Relaxed structures: Ni3Al4 with Co on 5 of 24 Ni sites

The cell and atoms relaxed within their starting symmetry. The learned potential PET-MAD chose the sites of any additives.

The crystal (Al32Co5Ni19), relaxed in r2SCAN:
56
Lattice="9.7874 0.0016 0.0037 -3.261 9.223 -0.0056 -3.2602 -4.616 7.9873" pbc="T T T"
Al 3.263 4.636 0.015
Ni 7.352 0.006 0.102
Al 1.579 2.337 0.07
Ni 3.989 2.269 0.06
Al 0.081 6.886 0.057
Ni -2.349 6.953 0.056
Ni 5.713 1.26 1.94
Al 0.052 3.414 1.931
Al 1.596 5.81 1.909
Ni 5.71 7.991 1.944
Al 1.692 -1.063 2.019
Al 6.455 -1.135 2.038
Al 3.194 1.069 2.015
Ni -2.357 3.39 1.991
Ni 2.523 3.488 2.046
Al 4.938 3.559 1.997
Al 6.448 5.689 2.008
Co 4.002 5.821 2.005
Al -1.576 1.108 2.066
Ni -0.914 5.723 2.051
Ni 0.815 -2.22 3.946
Al -0.015 0.044 3.918
Al 4.912 -0.043 3.927
Ni 4.077 2.221 3.945
Ni 0.818 4.613 3.878
Al 3.263 -2.278 4.007
Al -3.264 2.327 4.006
Al 1.633 2.282 3.979
Ni -0.817 2.389 4.039
Al 3.339 4.585 4.039
Ni 2.454 6.833 4.041
Al 4.901 6.892 3.975
Co 2.447 0.004 4.093
Al -1.694 4.637 4.074
Co 4.175 -1.126 5.949
Ni 0.742 1.124 5.94
Al 4.873 3.499 5.91
Al -3.196 5.699 5.921
Ni -2.451 -3.37 6.047
Ni -0.72 -1.228 5.99
Al 1.713 -1.187 6.045
Al -3.212 -1.078 5.982
Al -1.669 1.093 6.021
Ni 5.638 1.204 5.995
Co -2.451 3.369 6.03
Al 0.022 3.533 5.997
Al 1.556 5.71 5.979
Al 3.221 1.161 6.053
Al 3.215 -2.262 7.901
Ni 5.633 -2.342 7.939
Al 1.673 2.239 7.947
Co -0.729 2.33 7.936
Ni -4.082 4.607 7.881
Al 4.87 -0.011 7.977
Al -1.629 4.58 7.971
Al 3.267 4.605 7.983
